Relaxed structures: amorphous Fe62B22Hf16

A learned potential made each cell by melting and quenching, and DFT then relaxed it at 0 K.

A cell of the glass, with its volume free (22 B, 62 Fe and 16 Hf atoms), relaxed in r2SCAN:
100
Lattice="10.5676 0 0 0 10.5676 0 0 0 10.5676" pbc="T T T"
Fe 6.681 4.931 0.045
Hf 6.521 7.716 0.188
Hf 6.741 2.032 0.289
Hf 1.394 2.705 0.469
B 8.285 3.893 0.52
Fe 4.508 5.747 0.533
Hf 1.904 5.942 0.516
B 3.509 3.88 0.843
Fe 2.191 0.271 0.912
Fe 7.477 10.069 1.015
Fe 1.068 8.422 1.093
Fe 10.171 4.537 1.21
Hf 10.084 0.344 1.318
B 8.973 2.569 1.268
Fe 9.236 8.361 1.393
Fe 8.326 5.968 1.503
Fe 4.747 10.323 1.498
B 10.369 6.705 1.608
Fe 5.306 3.479 1.848
Fe 3.475 2.115 2.122
B 5.581 1.406 2.404
Fe 6.008 5.931 2.392
Hf 3.705 7.498 2.402
Fe 7.652 3.864 2.564
Fe 3.587 4.905 2.686
Fe 7.947 1.4 2.806
Fe 7.446 8.036 2.757
Fe 2.635 9.822 2.82
Fe 1.432 3.891 2.883
B 8.585 9.869 2.945
Fe 10.018 2.617 2.975
Fe 1.044 6.262 3.106
B 9.36 6.834 3.141
Fe 1.457 1.312 3.157
Fe 6.468 10.216 3.298
B 4.615 9.435 3.506
B 5.743 4.274 3.691
Hf 0.324 8.801 3.673
Fe 9.568 4.745 3.828
Fe 4.152 0.806 3.92
Fe 6.018 2.264 4.185
Fe 7.529 5.976 4.288
Fe 5.731 7.898 4.294
Fe 9.722 0.551 4.48
Fe 4.727 5.876 4.53
Hf 3.138 3.242 4.723
B 0.85 4.732 4.664
B 7.5 0.825 4.84
Fe 3.331 8.527 4.807
Fe 2.429 5.97 5.015
Fe 8.1 8.929 5.007
Fe 8.354 2.926 5.105
Fe 10.21 6.677 5.153
Fe 0.331 2.633 5.309
Hf 2.125 0.169 5.582
Hf 5.531 10.028 5.837
B 6.705 1.855 6.148
Hf 5.946 4.297 6.068
Fe 1.591 7.864 6.241
Fe 10.082 9.199 6.324
Fe 4.507 1.863 6.373
Fe 8.718 5.168 6.38
Fe 6.631 7.106 6.369
B 8.698 7.379 6.434
Fe 4.192 7.153 6.491
Fe 8.447 0.789 6.651
Fe 0.755 4.873 6.697
B 0.122 0.821 6.866
Fe 3.22 4.715 7.047
B 3.266 8.939 7.079
Fe 10.018 2.804 7.535
Hf 2.068 2.298 7.807
Fe 10.325 7.074 7.767
Fe 3.839 0.178 8.046
Fe 6.267 0.969 8.049
Hf 7.723 9.046 7.985
Fe 1.362 9.685 7.951
B 9.77 10.354 7.977
Hf 7.638 3.351 8.214
Fe 5.148 8.552 8.162
B 9.54 4.959 8.284
Fe 2.267 6.636 8.258
Fe 4.918 2.973 8.416
Fe 7.877 6.342 8.426
Hf 5.157 5.879 8.603
Fe 0.779 4.589 9.08
Fe 0.246 0.921 9.248
Fe 8.42 0.721 9.298
B 2.256 0.427 9.425
Fe 3.107 4.21 9.418
B 1.099 8.013 9.528
Fe 9.707 9.083 9.733
Fe 9.617 2.848 9.86
B 8.844 4.988 9.922
Fe 5.766 10.17 9.855
Hf 3.39 8.738 10.033
Fe 3.951 1.507 10.132
Fe 10.038 6.686 10.099
B 1.136 9.738 10.072
B 4.938 3.781 10.314

A cell of the glass, with its volume free (22 B, 62 Fe and 16 Hf atoms), relaxed in r2SCAN:
100
Lattice="10.5626 0 0 0 10.5626 0 0 0 10.5626" pbc="T T T"
Hf 0.26 0.925 0.049
Hf 0.955 5.797 0.031
Fe 10.236 8.528 0.059
B 9.311 4.04 0.153
Fe 2.837 0.602 0.303
B 6.991 6.844 0.843
Fe 3.316 7.295 0.819
Fe 9.063 6.24 0.923
Fe 8.555 10.073 0.856
Fe 6.396 0.773 1.106
B 5.792 2.917 1.187
B 3.279 9.314 1.204
Fe 8.683 2.118 1.263
B 8.138 8.165 1.266
B 1.927 2.097 1.43
Fe 0.491 3.554 1.36
Fe 6.919 4.681 1.414
Fe 3.118 4.934 1.376
Fe 6.061 8.844 1.387
B 4.491 10.488 1.488
Fe 4.035 2.108 1.736
B 10.433 10.02 2.066
Fe 5.268 6.437 2.152
Fe 1.525 8.244 2.197
Fe 9.08 4.321 2.379
Fe 9.786 8.087 2.54
Fe 0.678 5.672 2.725
Fe 10.538 1.61 2.795
Fe 7.478 7.09 2.846
Hf 2.285 0.229 2.886
Fe 6.922 2.529 2.869
Fe 4.863 4.109 2.938
Fe 4.163 8.568 2.921
Fe 2.241 3.426 3.037
B 9.271 6.265 3.292
Hf 8.191 10.186 3.308
B 0.209 3.662 3.52
Fe 2.917 6.237 3.504
Hf 5.246 0.357 3.826
Fe 7.4 4.983 3.934
Fe 6.224 8.511 4.138
Fe 0.188 9.796 4.215
Fe 8.905 2.86 4.309
Fe 3.561 2.177 4.504
Fe 0.541 7.227 4.559
Fe 2.516 8.551 4.57
B 9.756 1.042 4.761
Fe 9.696 5.026 4.811
Hf 5.32 6.331 4.917
Fe 1.332 4.866 5.019
Fe 7.494 1.241 5.138
Fe 1.152 2.323 5.112
Fe 3.512 4.451 5.208
Hf 5.837 3.217 5.402
Hf 8.555 7.628 5.453
Fe 2.492 0.235 5.588
Fe 4.4 9.052 5.881
B 0.334 0.487 6.039
Fe 6.668 9.732 6.148
Fe 8.985 10.166 6.069
Fe 4.688 0.896 6.497
Fe 9.674 2.201 6.579
Hf 2.752 6.819 6.576
Fe 0.816 9.029 6.561
Hf 8.095 4.552 6.743
Fe 10.508 6.33 6.819
Fe 3.454 2.807 6.905
Fe 4.712 5.147 7.409
Hf 7.27 1.269 7.694
Hf 1.35 4.186 7.701
Hf 5.99 7.686 7.809
B 7.947 9.454 7.838
B 8.561 6.642 7.906
Fe 3.106 9.353 7.915
B 5.168 10.048 7.936
Hf 1.766 1.091 7.975
Fe 9.894 0.34 8.061
Fe 9.613 8.434 8.09
Fe 5.831 3.375 8.176
Fe 1.221 7.402 8.634
B 3.696 3.692 8.711
B 0.754 9.502 8.726
Fe 9.743 4.973 8.792
Fe 9.226 2.699 8.919
B 3.396 7.652 9.126
Fe 3.262 5.647 9.292
Hf 4.611 1.45 9.394
B 9.612 6.854 9.372
B 8.734 9.905 9.401
Hf 7.327 5.27 9.503
Fe 6.633 10.061 9.54
B 0.317 3.5 9.843
Fe 7.838 7.993 9.777
B 8.391 0.983 9.938
Fe 4.518 9.261 9.992
Fe 7.075 2.679 10.174
Fe 5.242 6.77 10.225
Fe 2.035 9.057 10.185
Fe 2.374 3.151 10.264
Fe 4.845 4.163 10.422

A cell of the glass, with its volume free (22 B, 62 Fe and 16 Hf atoms), relaxed in r2SCAN:
100
Lattice="10.5824 0 0 0 10.5824 0 0 0 10.5824" pbc="T T T"
Fe 0.054 9.531 0.05
Hf 2.096 4.541 0.057
Fe 10.02 1.901 0.152
Fe 3.184 10.107 0.332
Fe 10.039 4.245 0.646
Fe 5.754 10.435 0.703
Fe 3.423 2.116 0.783
Fe 4.808 4.943 0.758
Hf 7.511 5.096 0.993
Hf 0.057 6.917 1.07
Fe 3.241 6.931 1.155
Fe 8.539 0.325 1.31
Fe 5.649 2.824 1.422
Fe 5.654 7.143 1.541
B 4.375 8.96 1.56
Hf 1.187 0.524 1.659
Fe 2.072 8.749 1.958
Fe 0.823 2.883 2.114
B 6.717 1.101 2.155
B 0.924 4.837 2.217
Fe 8.121 7.41 2.157
Fe 9.715 9.22 2.345
Fe 3.091 3.922 2.608
B 4.152 5.868 2.653
Hf 4.164 0.714 2.806
Hf 8.725 2.729 2.824
Fe 9.658 5.286 2.962
Fe 5.551 4.472 3.089
Hf 6.443 9.283 3.065
Fe 2.006 6.209 3.321
B 9.7 7.317 3.351
Fe 4.055 7.865 3.361
B 2.082 2.101 3.643
Fe 6.262 2.283 3.773
Fe 8.148 0.416 3.918
Fe 0.782 8.562 3.972
Fe 0.947 3.903 4.221
Hf 7.093 6.474 4.186
Hf 0.11 0.656 4.321
Fe 8.831 8.779 4.523
B 9.66 4.261 4.695
B 2.523 0.888 4.76
Fe 4.16 5.752 4.761
Fe 3.697 9.759 4.917
Fe 10.459 6.403 5.028
Hf 3.914 2.953 5.1
B 7.76 2.058 5.219
B 5.803 4.522 5.187
Fe 2.424 7.719 5.336
Fe 7.84 4.275 5.418
Fe 5.119 8.005 5.521
B 1.741 10.056 5.523
B 6.254 2.818 5.733
Hf 5.893 0.426 5.754
Fe 9.684 2.397 5.789
Fe 2.097 5.278 5.948
Fe 1.641 2.418 6.123
Fe 7.228 8.714 6.223
Fe 8.595 0.284 6.374
Fe 6.095 6.069 6.601
Fe 10.026 8.854 6.587
Fe 8.57 6.828 6.74
Fe 3.287 0.618 6.832
B 6.146 4.073 6.921
Fe 0.451 0.405 7.006
Hf 10.147 4.584 7.071
Fe 7.647 2.657 7.305
Fe 3.648 7.045 7.257
Fe 0.879 7.056 7.259
Fe 2.132 9.19 7.272
Fe 4.062 4.613 7.351
B 7.716 4.845 7.484
Fe 4.755 9.296 7.525
Fe 5.337 2.264 7.637
B 0.403 2.463 7.634
B 3.344 2.529 7.605
B 8.212 8.551 8.055
Fe 1.938 3.766 8.2
B 2.237 5.73 8.223
Fe 6.275 7.639 8.257
B 0.496 9.399 8.44
Fe 6.828 10.303 8.395
Fe 9.395 1.83 8.46
B 3.329 9.884 8.818
Fe 9.271 10.217 8.856
Fe 6.222 4.599 9.04
Fe 9.914 7.786 9.02
Fe 8.106 6.236 9.09
Hf 1.716 1.161 9.201
Fe 4.653 0.747 9.329
B 0.185 3.37 9.251
Fe 8.691 3.949 9.29
Fe 0.162 5.639 9.304
Fe 4.201 6.081 9.355
Fe 4.195 3.26 9.499
Hf 2.108 7.911 9.572
Fe 4.835 8.506 10.017
B 6.133 6.579 10.124
Hf 7.157 1.921 10.154
Hf 7.723 8.655 10.529

A cell of the glass, with its volume free (22 B, 62 Fe and 16 Hf atoms), relaxed in r2SCAN:
100
Lattice="10.5852 0 0 0 10.5852 0 0 0 10.5852" pbc="T T T"
Fe 5.545 10.08 0.007
Hf 6.206 2.357 0.346
B 3.562 2.604 0.447
Fe 8.353 4.217 0.441
Fe 0.024 5.89 0.644
Fe 7.463 8.682 0.789
Fe 2.039 4.097 0.885
Fe 6.227 5.344 1.101
B 0.446 1.835 1.24
Fe 9.768 8.639 1.28
Hf 1.691 10.31 1.333
Fe 8.434 6.401 1.564
Fe 4.338 0.875 1.838
Fe 1.436 7.723 1.82
Hf 8.917 0.897 1.992
Fe 4.426 3.495 2.072
Fe 2.307 2.093 2.204
B 1.335 5.665 2.225
Hf 3.761 6.193 2.182
B 6.405 3.839 2.312
Fe 4.248 9.041 2.29
Fe 6.389 10.309 2.334
B 7.908 3.051 2.35
Hf 10.208 3.766 2.511
Hf 6.456 7.325 2.945
Fe 7.842 4.906 3.266
Fe 8.404 9.06 3.273
Fe 6.24 2.143 3.376
B 2.371 8.667 3.407
Fe 0.255 9.233 3.418
Fe 0.497 1.229 3.593
B 3.955 2.048 3.612
Hf 10.047 6.666 3.599
Hf 2.357 4.09 3.74
Fe 2.801 0.028 3.804
Fe 5.467 4.781 4.009
Fe 1.932 6.8 4.04
B 7.296 0.434 4.168
Fe 8.57 2.189 4.373
Fe 5.064 0.476 4.531
Fe 6.547 9.131 4.713
Fe 9.275 10.55 5.026
Fe 2.395 1.837 5.082
Hf 4.146 7.947 5.056
Fe 0.292 3.03 5.294
Fe 3.594 5.405 5.448
Fe 6.452 6.487 5.493
Fe 4.33 3.045 5.579
Hf 8.648 4.554 5.675
Hf 1.135 8.857 5.74
Fe 1.078 5.431 5.885
Fe 6.541 2.349 6.038
B 2.251 3.703 6.125
B 5.05 9.792 6.182
B 2.367 0.319 6.3
Hf 8.499 8.017 6.279
Fe 7.079 0.026 6.458
Fe 0.391 0.954 6.508
B 6.208 8.632 6.696
B 3.326 9.512 6.67
Fe 8.764 2.034 6.883
Fe 5.999 4.601 6.873
B 4.623 6.212 6.88
Fe 4.29 0.925 6.978
B 7.71 5.932 7.383
Fe 10.09 6.122 7.439
Fe 2.269 2.255 7.638
Fe 0.116 3.506 7.706
Fe 3.424 4.522 7.662
Fe 6.151 7.063 7.872
Hf 2.671 7.243 7.959
Fe 9.252 10.533 7.996
B 7.04 2.963 8.084
Fe 10.376 8.414 8.085
Fe 4.804 9.405 8.247
Fe 4.965 2.852 8.254
Fe 8.562 4.29 8.344
Fe 6.444 0.951 8.525
B 0.093 1.609 8.591
B 4.753 5.741 8.554
Hf 1.873 10.258 8.555
Fe 7.234 9.104 8.692
Fe 1.603 4.759 9.075
B 0.506 6.586 9.223
Fe 6.483 4.809 9.278
B 10.158 5.069 9.321
Fe 8.538 2.154 9.371
B 3.133 3.165 9.368
Fe 3.979 1.033 9.617
Hf 8.519 6.859 9.561
B 9.25 9.189 9.796
Fe 1.691 1.936 10.108
Fe 10.301 0.389 10.236
Fe 0.747 8.388 10.166
Fe 10.392 3.239 10.314
Fe 4.236 4.678 10.272
Hf 5.3 7.364 10.28
Fe 7.885 0.102 10.366
Fe 3.345 8.97 10.45
Fe 2.356 6.591 10.542
